Relaxed structures from a DFT study of Bi at the coincidence interface of Cu(111) with O-terminated α-Al2O3(0001)

They can include metastable forms and reference structures, such as a clean host or a free molecule. Learned potentials proposed many of the starting structures, and made any amorphous part.

A slab (Al32Cu90O60), relaxed in r2SCAN with the first 33 atoms held:
182
Lattice="8.8491 2.1896 0 -6.3208 6.5688 0 0 0 36.83" pbc="T T F"
Al 1.896 1.819 15.084
Al 6.302 2.927 15.069
Al -1.266 5.081 15.069
Al 3.181 6.208 15.069
Al -0.605 2.545 15.293
Al 3.775 3.622 15.293
Al -3.803 5.859 15.293
Al 0.632 6.928 15.314
O 2.903 0.744 16.211
O 0.462 1.484 16.211
O 2.323 3.228 16.211
O 4.885 2.6 16.274
O -0.275 4.017 16.274
O 6.787 4.305 16.273
O -2.702 4.812 16.273
O 4.131 5.099 16.273
O 3.607 7.599 16.274
O 7.2 1.836 16.356
O 1.787 5.976 16.356
O -0.77 6.404 16.356
Cu 5.689 5.469 17.374
Cu 0.541 5.309 17.663
Cu 2.08 7.659 17.663
Cu -0.724 7.817 17.663
Cu 7.022 3.241 17.867
Cu 3.093 5.428 17.867
Cu -1.898 5.547 17.867
Cu 0.682 1.07 17.967
Cu 3.152 1.141 17.967
Cu -0.692 3.242 17.968
Cu 1.855 3.245 17.967
Cu 4.423 3.349 17.968
Cu -4.363 5.435 17.968
O -3.289 3.818 6.805
O 4.236 5.887 6.957
O 0.041 7.833 7.118
O 0.801 1.031 7.231
O -4.173 6.936 7.33
O 4.276 2.775 7.387
O 7.057 3.942 7.383
O 2.863 3.291 7.476
O -0.21 3.727 7.469
O -2.787 4.961 7.472
O 1.654 6.076 7.48
O -0.898 6.791 7.474
Al 5.985 2.824 8.088
Al -1.058 5.042 8.206
Al 1.903 1.915 8.324
Al 3.088 6.173 8.376
Al -0.763 2.471 8.632
Al 0.658 6.928 8.696
Al -3.751 5.905 8.84
Al 3.744 3.588 9.031
O 4.509 6.551 9.54
O 5.921 1.602 9.588
O 0.927 2.824 9.571
O -1.678 3.751 9.611
O 5.335 3.976 9.572
O 0.122 5.457 9.63
O -2.203 6.148 9.61
O 2.201 7.273 9.632
O 1.521 0.449 9.738
O 3.252 2.076 9.697
O 7.74 3.267 9.724
O 2.764 4.868 9.668
Al -3.151 3.3 10.516
Al 1.22 4.346 10.531
Al 0.003 0.019 10.576
Al -1.847 7.639 10.57
Al 6.372 2.923 10.909
Al -1.27 5.093 10.916
Al 1.893 1.783 11.004
Al 3.133 6.225 11.005
O 4.84 2.456 11.815
O 2.245 3.363 11.816
O -0.112 4.03 11.826
O 6.651 4.465 11.838
O -2.786 4.644 11.813
O 4.317 5.133 11.809
O -0.906 6.631 11.843
O 0.396 1.348 11.891
O 1.638 5.725 11.85
O -3.236 7.312 11.874
O 3.505 7.734 11.872
O 1.16 8.406 11.869
Al -0.643 2.551 12.728
Al 3.801 3.639 12.721
Al -3.786 5.834 12.743
Al 0.629 6.929 12.745
Al 8.846 2.192 13.217
Al 1.266 4.371 13.195
Al 5.69 5.466 13.176
Al -1.899 7.654 13.204
O 3.378 2.293 14.025
O 0.748 2.871 14.032
O 2.825 4.697 14.045
O -4.756 6.868 14.044
O -1.064 1.186 14.065
O -1.608 3.583 14.051
O 5.17 3.974 14.051
O -4.194 4.469 14.055
O 0.232 5.565 14.085
O -2.392 6.144 14.061
O 2.011 7.262 14.093
O -0.351 7.954 14.087
Cu 0.633 6.927 19.71
Cu -1.93 2.523 19.893
Cu 5.696 2.529 19.9
Cu 8.219 2.515 19.905
Cu -3.121 4.722 19.893
Cu -0.618 4.753 19.9
Cu 1.867 4.753 19.906
Cu 4.419 4.78 19.893
Cu -1.867 6.946 19.906
Cu 3.141 6.931 19.899
Cu 0.619 2.538 19.978
Cu 3.159 2.566 19.978
Cu -4.408 6.922 19.978
Cu 6.942 1.795 21.945
Cu -0.612 6.194 21.947
Cu 1.885 6.211 21.946
Cu -0.65 1.798 21.985
Cu 1.895 1.813 22.02
Cu 4.426 1.808 21.99
Cu -1.887 3.991 21.955
Cu 0.635 4.008 21.99
Cu 3.154 4.026 21.985
Cu 5.672 4 21.954
Cu -5.695 6.193 21.988
Cu -3.139 6.186 21.985
Cu 4.429 6.207 21.954
Cu -0.63 3.273 24.033
Cu 4.418 3.264 24.033
Cu 6.935 3.266 24.028
Cu -4.434 5.464 24.031
Cu -1.888 5.452 24.028
Cu 0.641 5.466 24.042
Cu 3.157 5.474 24.026
Cu 5.684 5.461 24.014
Cu -0.638 7.636 24.043
Cu 1.879 7.659 24.04
Cu 0.617 1.085 24.052
Cu 3.157 1.069 24.052
Cu 1.901 3.276 24.053
Cu 3.162 2.511 26.104
Cu 5.689 2.52 26.1
Cu -1.888 2.559 26.073
Cu 0.639 2.552 26.105
Cu 8.198 2.559 26.114
Cu -3.19 4.73 26.07
Cu -0.624 4.742 26.1
Cu 1.914 4.719 26.113
Cu 4.428 4.703 26.069
Cu -4.458 6.916 26.102
Cu -1.916 6.896 26.116
Cu 0.625 6.915 26.127
Cu 3.131 6.917 26.093
Cu 5.787 4.004 28.106
Cu -1.956 4.093 28.108
Cu 4.361 6.098 28.095
Cu 1.882 1.794 28.183
Cu 4.461 1.788 28.17
Cu 6.996 1.806 28.189
Cu -0.603 1.897 28.172
Cu 3.221 3.899 28.164
Cu 0.624 4.024 28.169
Cu -5.746 6.149 28.165
Cu 1.865 6.112 28.187
Cu -3.28 6.178 28.163
Cu -0.679 6.225 28.191
Cu 3.269 2.222 30.221
Cu 0.766 2.745 30.222
Cu 7.609 3.126 30.247
Cu 0.274 5.359 30.232
Cu -2.174 5.996 30.244
Cu -4.731 6.879 30.221
Cu 2.101 7.337 30.234
Cu -0.529 7.9 30.231
Cu -1.689 3.397 30.317
Cu 5.08 3.967 30.326
Cu -4.124 4.404 30.343
Cu 2.719 4.867 30.256

A slab (Al32BiCu89O60), relaxed in r2SCAN with the first 33 atoms held:
182
Lattice="8.8491 2.1896 0 -6.3208 6.5688 0 0 0 36.83" pbc="T T F"
Al 1.896 1.819 15.084
Al 6.302 2.927 15.069
Al -1.266 5.081 15.069
Al 3.181 6.208 15.069
Al -0.605 2.545 15.293
Al 3.775 3.622 15.293
Al -3.803 5.859 15.293
Al 0.632 6.928 15.314
O 2.903 0.744 16.211
O 0.462 1.484 16.211
O 2.323 3.228 16.211
O 4.885 2.6 16.274
O -0.275 4.017 16.274
O 6.787 4.305 16.273
O -2.702 4.812 16.273
O 4.131 5.099 16.273
O 3.607 7.599 16.274
O 7.2 1.836 16.356
O 1.787 5.976 16.356
O -0.77 6.404 16.356
Cu 5.689 5.469 17.374
Cu 0.541 5.309 17.663
Cu 2.08 7.659 17.663
Cu -0.724 7.817 17.663
Cu 7.022 3.241 17.867
Cu 3.093 5.428 17.867
Cu -1.898 5.547 17.867
Cu 0.682 1.07 17.967
Cu 3.152 1.141 17.967
Cu -0.692 3.242 17.968
Cu 1.855 3.245 17.967
Cu 4.423 3.349 17.968
Cu -4.363 5.435 17.968
O -3.718 4.334 6.498
O 4.138 5.763 7.091
O -0.111 5.979 7.245
O 0.677 1.385 7.348
O -0.789 3.369 7.272
O 3.117 3.21 7.375
O 1.299 5.551 7.427
O -4.463 6.942 7.356
O 0.825 8.275 7.448
O -1.96 2.461 7.487
O 4.543 2.614 7.468
O -2.943 5.09 7.489
Al 6.335 3.03 8.122
Al 2.84 6.123 8.248
Al 2.047 1.953 8.283
Al -1.262 4.922 8.252
Al 0.494 7.05 8.674
Al -0.567 2.43 8.819
Al -3.872 5.898 8.848
Al 3.883 3.585 8.968
O 0.989 2.91 9.516
O -2.222 6.159 9.514
O 2.163 7.228 9.519
O 5.42 4.006 9.583
O 2.784 4.835 9.562
O 4.498 6.565 9.63
O 5.854 1.594 9.674
O 3.26 2.112 9.69
O 7.698 3.22 9.659
O -1.607 3.739 9.665
O 0.093 5.467 9.654
O 1.492 0.487 9.776
Al -3.139 3.328 10.529
Al 1.254 4.404 10.527
Al -1.888 7.624 10.58
Al 2.509 8.733 10.558
Al 6.323 2.909 10.94
Al -1.232 5.105 10.944
Al 3.184 6.214 10.945
Al 1.89 1.796 11.011
O 4.815 2.453 11.842
O 2.251 3.375 11.803
O -0.086 4.031 11.837
O 6.662 4.461 11.835
O -2.766 4.653 11.816
O 4.327 5.122 11.805
O 1.668 5.74 11.812
O 1.156 8.4 11.841
O 0.368 1.359 11.854
O -0.919 6.632 11.86
O -3.247 7.306 11.862
O 3.488 7.73 11.852
Al -0.641 2.554 12.737
Al 3.795 3.647 12.731
Al -3.796 5.828 12.739
Al 0.637 6.923 12.738
Al 8.843 2.192 13.208
Al 1.269 4.367 13.193
Al 5.692 5.463 13.181
Al -1.899 7.656 13.215
O 3.371 2.294 14.024
O 0.75 2.866 14.025
O -1.606 3.583 14.047
O -4.197 4.47 14.043
O 2.824 4.699 14.037
O -4.758 6.869 14.027
O -1.065 1.185 14.054
O 5.17 3.974 14.051
O 0.236 5.565 14.072
O -2.396 6.144 14.058
O 2.011 7.26 14.08
O -0.345 7.955 14.081
Cu 0.631 6.925 19.71
Cu -1.932 2.524 19.892
Cu 5.696 2.53 19.897
Cu 8.219 2.515 19.903
Cu -3.124 4.722 19.895
Cu -0.62 4.752 19.903
Cu 1.865 4.753 19.907
Cu 4.417 4.779 19.892
Cu -1.869 6.944 19.905
Cu 3.139 6.931 19.898
Cu 0.617 2.539 19.977
Cu 3.157 2.565 19.976
Cu -4.409 6.921 19.98
Cu 6.941 1.794 21.937
Cu 1.878 6.21 21.948
Cu -0.65 1.799 21.981
Cu 1.894 1.815 22.021
Cu 4.424 1.809 21.984
Cu -1.891 3.99 21.957
Cu 0.631 4.007 21.996
Cu 3.15 4.026 21.984
Cu 5.67 4.001 21.952
Cu -5.697 6.192 21.99
Cu -3.141 6.186 21.989
Cu -0.618 6.192 21.95
Cu 4.424 6.206 21.955
Cu 0.621 1.084 24.049
Cu 3.16 1.068 24.048
Cu -0.638 3.264 24.043
Cu 4.415 3.267 24.028
Cu 6.935 3.265 24.017
Cu -1.895 5.441 24.035
Cu -4.439 5.458 24.033
Cu 0.627 5.461 24.048
Cu 3.146 5.471 24.03
Cu 5.674 5.455 24.017
Cu -0.64 7.638 24.033
Cu 1.873 7.655 24.036
Cu 1.898 3.276 24.059
Cu -1.924 2.546 26.084
Cu 3.168 2.506 26.094
Cu 5.691 2.537 26.087
Cu 0.643 2.551 26.11
Cu 8.213 2.567 26.09
Cu -3.205 4.721 26.083
Cu -0.645 4.722 26.12
Cu 1.887 4.728 26.123
Cu 4.404 4.709 26.082
Cu -4.439 6.912 26.103
Cu -1.907 6.883 26.103
Cu 0.616 6.919 26.121
Cu 3.12 6.93 26.099
Cu 4.507 1.744 28.124
Cu -0.655 1.91 28.124
Cu 7.036 1.857 28.137
Cu 3.143 3.87 28.134
Cu -2.016 4.045 28.13
Cu 4.31 6.118 28.118
Cu 1.912 1.774 28.183
Cu 0.577 4.007 28.193
Cu 5.67 3.988 28.184
Cu 1.878 6.133 28.191
Cu -5.706 6.216 28.181
Cu -3.215 6.157 28.18
Cu -0.614 6.198 28.192
Cu 1.254 2.893 30.235
Cu -1.111 3.568 30.247
Cu 3.087 4.895 30.249
Cu 0.608 5.444 30.235
Cu -1.921 6.154 30.235
Cu -4.447 6.901 30.232
Cu 2.49 7.281 30.234
Cu -0.597 0.911 30.253
Cu 3.607 2.184 30.252
Cu -3.712 4.474 30.253
Cu -0.155 7.869 30.251
Bi 5.662 3.984 30.966

A slab (Al32BiCu89O60), relaxed in r2SCAN with the first 33 atoms held:
182
Lattice="8.8491 2.1896 0 -6.3208 6.5688 0 0 0 36.83" pbc="T T F"
Al 1.896 1.819 15.084
Al 6.302 2.927 15.069
Al -1.266 5.081 15.069
Al 3.181 6.208 15.069
Al -0.605 2.545 15.293
Al 3.775 3.622 15.293
Al -3.803 5.859 15.293
Al 0.632 6.928 15.314
O 2.903 0.744 16.211
O 0.462 1.484 16.211
O 2.323 3.228 16.211
O 4.885 2.6 16.274
O -0.275 4.017 16.274
O 6.787 4.305 16.273
O -2.702 4.812 16.273
O 4.131 5.099 16.273
O 3.607 7.599 16.274
O 7.2 1.836 16.356
O 1.787 5.976 16.356
O -0.77 6.404 16.356
Cu 5.689 5.469 17.374
Cu 0.541 5.309 17.663
Cu 2.08 7.659 17.663
Cu -0.724 7.817 17.663
Cu 7.022 3.241 17.867
Cu 3.093 5.428 17.867
Cu -1.898 5.547 17.867
Cu 0.682 1.07 17.967
Cu 3.152 1.141 17.967
Cu -0.692 3.242 17.968
Cu 1.855 3.245 17.967
Cu 4.423 3.349 17.968
Cu -4.363 5.435 17.968
Bi 1.276 4.335 6.225
O -3.324 3.909 6.885
O 4.152 6.19 6.892
O 0.252 7.851 7.181
O 0.647 1.123 7.256
O -1.602 1.745 7.338
O 4.739 3.373 7.317
O -4.372 6.898 7.33
O -0.317 3.922 7.446
O -2.802 5.146 7.426
O -0.791 6.785 7.388
O 2.405 3.208 7.506
O 1.714 5.924 7.469
Al 6.178 2.833 8.113
Al -1.209 5.161 8.326
Al 1.832 1.831 8.425
Al 3.155 6.164 8.398
Al -0.746 2.517 8.675
Al 0.651 6.909 8.706
Al 3.788 3.56 8.753
Al -3.789 5.908 8.826
O 2.218 7.268 9.542
O 5.927 1.568 9.604
O 3.261 2.091 9.607
O 0.857 2.813 9.629
O -1.692 3.777 9.585
O 2.809 4.829 9.619
O 0.12 5.458 9.64
O -2.222 6.163 9.615
O 4.532 6.553 9.561
O 7.713 3.248 9.692
O 5.322 3.945 9.671
O 1.509 0.458 9.754
Al 1.254 4.349 10.518
Al 5.696 5.462 10.525
Al 4.46 1.103 10.557
Al 8.824 2.198 10.573
Al 6.336 2.932 10.905
Al 1.884 1.795 11.026
Al -1.263 5.102 10.965
Al 3.162 6.196 10.999
O -2.184 2.278 11.846
O 4.829 2.443 11.836
O 2.251 3.367 11.811
O -0.102 4.034 11.833
O -2.785 4.643 11.813
O 4.324 5.138 11.84
O 1.647 5.73 11.821
O -0.911 6.638 11.848
O 3.498 7.728 11.847
O 0.385 1.341 11.891
O -3.243 7.314 11.857
O 1.153 8.402 11.85
Al -0.641 2.552 12.735
Al 3.803 3.639 12.724
Al -3.793 5.834 12.738
Al 0.631 6.929 12.74
Al 8.841 2.192 13.214
Al 1.267 4.37 13.194
Al 5.691 5.465 13.184
Al -1.897 7.656 13.204
O 3.374 2.292 14.024
O 0.749 2.869 14.029
O 2.822 4.697 14.042
O -4.757 6.867 14.034
O -1.064 1.184 14.064
O -1.606 3.584 14.053
O 5.17 3.972 14.055
O -4.195 4.473 14.053
O 0.234 5.566 14.077
O -2.394 6.145 14.054
O 2.012 7.259 14.083
O -0.347 7.954 14.086
Cu 0.631 6.926 19.706
Cu -1.931 2.521 19.896
Cu 5.693 2.53 19.901
Cu 8.217 2.514 19.904
Cu -3.123 4.72 19.893
Cu -0.622 4.752 19.901
Cu 1.865 4.752 19.904
Cu 4.418 4.779 19.896
Cu -1.869 6.948 19.905
Cu 3.141 6.929 19.899
Cu 0.615 2.537 19.977
Cu 3.156 2.566 19.976
Cu -4.41 6.92 19.976
Cu 6.938 1.796 21.941
Cu -0.619 6.196 21.941
Cu 1.879 6.209 21.94
Cu -0.653 1.792 21.989
Cu 1.89 1.812 22.016
Cu 4.418 1.813 21.991
Cu -1.893 3.988 21.959
Cu 0.627 4.005 21.988
Cu 3.15 4.026 21.987
Cu 5.669 4 21.964
Cu -5.696 6.189 21.984
Cu -3.143 6.187 21.982
Cu 4.428 6.206 21.962
Cu -0.642 3.259 24.038
Cu 1.893 3.274 24.044
Cu 4.413 3.272 24.047
Cu 6.931 3.265 24.039
Cu -1.899 5.448 24.021
Cu -4.434 5.468 24.038
Cu 0.625 5.464 24.025
Cu 3.151 5.476 24.026
Cu 5.677 5.456 24.036
Cu -0.647 7.645 24.032
Cu 1.876 7.657 24.025
Cu 0.624 1.076 24.053
Cu 3.148 1.07 24.052
Cu -1.917 2.544 26.114
Cu 0.642 2.538 26.096
Cu 3.155 2.51 26.096
Cu 5.683 2.535 26.116
Cu 8.213 2.556 26.096
Cu -3.199 4.728 26.087
Cu -0.653 4.723 26.083
Cu 1.888 4.722 26.085
Cu 4.402 4.717 26.11
Cu -4.442 6.913 26.146
Cu -1.92 6.888 26.088
Cu 0.617 6.923 26.084
Cu 3.127 6.939 26.086
Cu 4.455 1.719 28.129
Cu 7.026 1.829 28.143
Cu -0.604 1.886 28.138
Cu 3.119 3.891 28.139
Cu 0.557 4.009 28.123
Cu -1.993 4.061 28.139
Cu 1.884 6.122 28.124
Cu -0.613 6.217 28.125
Cu 4.304 6.177 28.124
Cu 1.918 1.767 28.237
Cu 5.672 3.995 28.201
Cu -5.705 6.231 28.239
Cu -3.234 6.16 28.232
Cu 3.732 2.551 30.188
Cu 7.822 3.051 30.194
Cu 1.398 3.151 30.174
Cu -1.074 3.381 30.229
Cu -3.475 4.143 30.189
Cu 3.202 5.033 30.224
Cu 0.597 5.441 30.197
Cu -1.79 5.871 30.168
Cu 2.159 7.3 30.169
Cu -0.363 7.912 30.221
Cu 5.633 3.973 30.601

A slab (Al32Cu90O60), relaxed in r2SCAN with the first 33 atoms held:
182
Lattice="8.8491 2.1896 0 -6.3208 6.5688 0 0 0 36.83" pbc="T T F"
Al 1.896 1.819 15.084
Al 6.302 2.927 15.069
Al -1.266 5.081 15.069
Al 3.181 6.208 15.069
Al -0.605 2.545 15.293
Al 3.775 3.622 15.293
Al -3.803 5.859 15.293
Al 0.632 6.928 15.314
O 2.903 0.744 16.211
O 0.462 1.484 16.211
O 2.323 3.228 16.211
O 4.885 2.6 16.274
O -0.275 4.017 16.274
O 6.787 4.305 16.273
O -2.702 4.812 16.273
O 4.131 5.099 16.273
O 3.607 7.599 16.274
O 7.2 1.836 16.356
O 1.787 5.976 16.356
O -0.77 6.404 16.356
Cu 5.689 5.469 17.374
Cu 0.541 5.309 17.663
Cu 2.08 7.659 17.663
Cu -0.724 7.817 17.663
Cu 7.022 3.241 17.867
Cu 3.093 5.428 17.867
Cu -1.898 5.547 17.867
Cu 0.682 1.07 17.967
Cu 3.152 1.141 17.967
Cu -0.692 3.242 17.968
Cu 1.855 3.245 17.967
Cu 4.423 3.349 17.968
Cu -4.363 5.435 17.968
O -3.29 3.818 6.805
O 4.234 5.889 6.956
O 0.04 7.834 7.117
O 0.801 1.031 7.231
O -4.174 6.936 7.33
O 4.276 2.774 7.387
O 7.058 3.942 7.384
O 2.863 3.291 7.476
O -0.21 3.727 7.47
O -2.787 4.961 7.472
O 1.653 6.077 7.479
O -0.898 6.791 7.474
Al 5.984 2.825 8.088
Al -1.057 5.042 8.206
Al 1.903 1.915 8.324
Al 3.088 6.174 8.376
Al -0.763 2.471 8.632
Al 0.657 6.929 8.696
Al -3.751 5.905 8.84
Al 3.744 3.588 9.03
O 4.509 6.551 9.54
O 5.921 1.602 9.588
O 0.927 2.824 9.571
O -1.678 3.751 9.611
O 5.335 3.976 9.572
O 0.122 5.457 9.63
O -2.203 6.148 9.61
O 2.201 7.273 9.632
O 1.521 0.449 9.738
O 3.252 2.076 9.697
O 7.74 3.267 9.724
O 2.763 4.868 9.668
Al -3.151 3.3 10.516
Al 1.22 4.346 10.531
Al 0.003 0.019 10.576
Al -1.847 7.639 10.57
Al 6.372 2.923 10.909
Al -1.27 5.093 10.916
Al 1.893 1.783 11.004
Al 3.133 6.225 11.005
O 4.84 2.456 11.815
O 2.245 3.363 11.816
O -0.112 4.03 11.826
O 6.651 4.465 11.838
O -2.786 4.644 11.813
O 4.317 5.133 11.809
O -0.906 6.631 11.843
O 0.396 1.349 11.891
O 1.638 5.725 11.85
O -3.236 7.312 11.874
O 3.505 7.734 11.872
O 1.16 8.406 11.869
Al -0.643 2.551 12.728
Al 3.801 3.639 12.721
Al -3.786 5.834 12.743
Al 0.629 6.929 12.745
Al 8.846 2.192 13.217
Al 1.266 4.371 13.195
Al 5.69 5.466 13.176
Al -1.899 7.654 13.204
O 3.378 2.293 14.025
O 0.748 2.871 14.032
O 2.824 4.697 14.045
O -4.756 6.868 14.044
O -1.064 1.186 14.065
O -1.608 3.583 14.051
O 5.17 3.974 14.051
O -4.194 4.469 14.055
O 0.232 5.565 14.085
O -2.392 6.144 14.061
O 2.011 7.262 14.094
O -0.351 7.954 14.088
Cu 0.632 6.928 19.71
Cu -1.931 2.523 19.892
Cu 5.695 2.529 19.9
Cu 8.218 2.515 19.905
Cu -3.122 4.722 19.893
Cu -0.619 4.753 19.9
Cu 1.867 4.754 19.906
Cu 4.419 4.78 19.893
Cu -1.868 6.946 19.906
Cu 3.141 6.932 19.899
Cu 0.618 2.538 19.978
Cu 3.158 2.566 19.978
Cu -4.408 6.922 19.978
Cu 6.941 1.795 21.945
Cu -0.613 6.194 21.947
Cu 1.884 6.211 21.946
Cu -0.651 1.798 21.984
Cu 1.894 1.814 22.02
Cu 4.425 1.808 21.99
Cu -1.888 3.991 21.954
Cu 0.634 4.008 21.99
Cu 3.153 4.026 21.985
Cu 5.671 4 21.954
Cu -5.696 6.194 21.988
Cu -3.14 6.186 21.985
Cu 4.428 6.207 21.954
Cu -0.632 3.274 24.033
Cu 4.417 3.264 24.032
Cu 6.933 3.266 24.028
Cu -4.436 5.465 24.031
Cu -1.89 5.452 24.027
Cu 0.64 5.467 24.042
Cu 3.156 5.474 24.027
Cu 5.683 5.461 24.014
Cu -0.639 7.636 24.042
Cu 1.878 7.659 24.041
Cu 0.615 1.086 24.052
Cu 3.155 1.07 24.052
Cu 1.899 3.277 24.053
Cu 3.16 2.513 26.104
Cu 5.687 2.518 26.099
Cu -1.89 2.557 26.072
Cu 0.637 2.555 26.105
Cu 8.197 2.559 26.115
Cu -3.193 4.73 26.07
Cu -0.627 4.743 26.098
Cu 1.913 4.722 26.114
Cu 4.426 4.702 26.07
Cu -4.46 6.918 26.102
Cu -1.92 6.897 26.115
Cu 0.623 6.916 26.127
Cu 3.131 6.918 26.096
Cu 5.787 3.996 28.106
Cu -1.957 4.089 28.104
Cu 4.362 6.091 28.099
Cu 1.879 1.8 28.183
Cu 4.451 1.786 28.169
Cu 6.995 1.809 28.19
Cu -0.601 1.898 28.169
Cu 3.216 3.903 28.167
Cu 0.619 4.034 28.168
Cu -5.744 6.149 28.167
Cu 1.862 6.121 28.187
Cu -3.285 6.174 28.163
Cu -0.686 6.229 28.19
Cu 3.263 2.257 30.221
Cu 0.753 2.77 30.222
Cu 7.578 3.166 30.246
Cu 0.261 5.381 30.234
Cu -2.185 6.043 30.249
Cu -4.746 6.914 30.22
Cu 2.077 7.37 30.232
Cu -0.541 7.934 30.231
Cu -1.697 3.446 30.329
Cu 5.066 4.025 30.323
Cu -4.141 4.454 30.336
Cu 2.707 4.9 30.251

A slab (Al32BiCu89O60), relaxed in r2SCAN with the first 33 atoms held:
182
Lattice="8.8491 2.1896 0 -6.3208 6.5688 0 0 0 36.83" pbc="T T F"
Al 1.896 1.819 15.084
Al 6.302 2.927 15.069
Al -1.266 5.081 15.069
Al 3.181 6.208 15.069
Al -0.605 2.545 15.293
Al 3.775 3.622 15.293
Al -3.803 5.859 15.293
Al 0.632 6.928 15.314
O 2.903 0.744 16.211
O 0.462 1.484 16.211
O 2.323 3.228 16.211
O 4.885 2.6 16.274
O -0.275 4.017 16.274
O 6.787 4.305 16.273
O -2.702 4.812 16.273
O 4.131 5.099 16.273
O 3.607 7.599 16.274
O 7.2 1.836 16.356
O 1.787 5.976 16.356
O -0.77 6.404 16.356
Cu 5.689 5.469 17.374
Cu 0.541 5.309 17.663
Cu 2.08 7.659 17.663
Cu -0.724 7.817 17.663
Cu 7.022 3.241 17.867
Cu 3.093 5.428 17.867
Cu -1.898 5.547 17.867
Cu 0.682 1.07 17.967
Cu 3.152 1.141 17.967
Cu -0.692 3.242 17.968
Cu 1.855 3.245 17.967
Cu 4.423 3.349 17.968
Cu -4.363 5.435 17.968
Bi 5.66 1.437 6.048
O -3.459 3.892 6.718
O 4.061 5.957 6.897
O 0.729 1.114 7.299
O 7.244 1.794 7.337
O 5.024 2.981 7.32
O -4.245 6.983 7.327
O -1.557 2.383 7.38
O -0.57 3.537 7.404
O 1.603 5.966 7.422
O 2.586 3.39 7.453
O -2.929 4.972 7.467
O -0.916 6.548 7.451
Al 1.93 2.016 8.252
Al -1.285 5.038 8.296
Al 6.462 3.021 8.368
Al 3.011 6.097 8.377
Al 0.601 6.925 8.568
Al 3.858 3.534 8.655
Al -3.844 5.93 8.836
Al -0.6 2.567 8.955
O 5.958 1.583 9.619
O 3.306 2.088 9.576
O 0.966 2.848 9.635
O 5.375 3.989 9.569
O 2.843 4.803 9.644
O 0.098 5.404 9.565
O -2.257 6.118 9.618
O 4.494 6.551 9.55
O 2.176 7.235 9.602
O 7.725 3.258 9.688
O -1.685 3.76 9.683
O 1.486 0.466 9.761
Al 1.287 4.397 10.52
Al 5.655 5.487 10.54
Al -1.856 7.65 10.518
Al 2.528 8.723 10.586
Al 1.91 1.793 10.983
Al 6.322 2.903 10.983
Al -1.263 5.106 10.962
Al 3.155 6.202 10.967
O 4.814 2.448 11.825
O 2.251 3.362 11.819
O -0.097 4.034 11.827
O 6.66 4.458 11.838
O -2.786 4.64 11.832
O 4.322 5.134 11.828
O 1.647 5.731 11.826
O -0.901 6.643 11.832
O -3.236 7.312 11.849
O 0.383 1.349 11.865
O 3.498 7.717 11.867
O 1.16 8.407 11.866
Al -0.634 2.552 12.734
Al 3.791 3.643 12.726
Al -3.792 5.838 12.738
Al 0.633 6.923 12.745
Al -0.002 0.004 13.218
Al 1.268 4.364 13.19
Al 5.689 5.47 13.191
Al -1.902 7.655 13.194
O 3.376 2.292 14.024
O 0.748 2.867 14.029
O -1.605 3.583 14.05
O 5.171 3.972 14.05
O 2.822 4.699 14.042
O -4.754 6.871 14.032
O -1.064 1.185 14.06
O -4.196 4.473 14.058
O 0.234 5.564 14.074
O -2.392 6.146 14.052
O 2.01 7.26 14.086
O -0.349 7.954 14.079
Cu 0.633 6.927 19.705
Cu -1.932 2.522 19.893
Cu 5.696 2.529 19.9
Cu 8.22 2.513 19.904
Cu -3.123 4.721 19.896
Cu -0.621 4.752 19.9
Cu 1.866 4.753 19.904
Cu 4.418 4.779 19.896
Cu -1.869 6.945 19.905
Cu 3.142 6.931 19.901
Cu 0.618 2.537 19.976
Cu 3.158 2.567 19.977
Cu -4.407 6.92 19.977
Cu 6.944 1.794 21.939
Cu -0.613 6.194 21.941
Cu 1.885 6.208 21.942
Cu -0.65 1.794 21.981
Cu 1.894 1.813 22.016
Cu 4.424 1.812 21.988
Cu -1.889 3.987 21.961
Cu 0.63 4.005 21.986
Cu 3.149 4.026 21.989
Cu 5.67 4.002 21.959
Cu -5.689 6.191 21.991
Cu -3.139 6.184 21.987
Cu 4.429 6.205 21.964
Cu 3.155 1.069 24.045
Cu -0.63 3.262 24.039
Cu 4.41 3.273 24.039
Cu 6.934 3.266 24.022
Cu -1.888 5.447 24.027
Cu -4.427 5.458 24.048
Cu 0.638 5.462 24.024
Cu 3.157 5.471 24.038
Cu 5.683 5.461 24.037
Cu -0.636 7.642 24.026
Cu 1.889 7.653 24.029
Cu 0.62 1.084 24.052
Cu 1.887 3.267 24.053
Cu 0.624 2.533 26.146
Cu 3.144 2.509 26.094
Cu 5.68 2.54 26.083
Cu -1.89 2.552 26.086
Cu 8.189 2.555 26.09
Cu -3.17 4.735 26.112
Cu -0.61 4.724 26.086
Cu 1.901 4.703 26.092
Cu 4.428 4.728 26.111
Cu -4.459 6.916 26.102
Cu -1.909 6.909 26.087
Cu 0.63 6.906 26.083
Cu 3.146 6.908 26.116
Cu 6.95 1.74 28.122
Cu 4.457 1.835 28.127
Cu 3.206 3.908 28.127
Cu 5.773 4.019 28.136
Cu -1.859 4.071 28.128
Cu 1.865 6.078 28.141
Cu -5.801 6.179 28.137
Cu -3.244 6.247 28.144
Cu -0.695 6.192 28.124
Cu 1.837 1.781 28.24
Cu -0.637 1.852 28.235
Cu 0.666 3.954 28.234
Cu 4.416 6.184 28.2
Cu 3.293 1.479 30.172
Cu 7.257 2.906 30.169
Cu -2.247 3.036 30.186
Cu 4.727 3.52 30.22
Cu 2.504 4.739 30.19
Cu 0.17 5.34 30.173
Cu -2.304 5.56 30.225
Cu -4.71 6.319 30.195
Cu 1.972 7.212 30.229
Cu -0.639 7.627 30.199
Cu 4.415 6.149 30.599
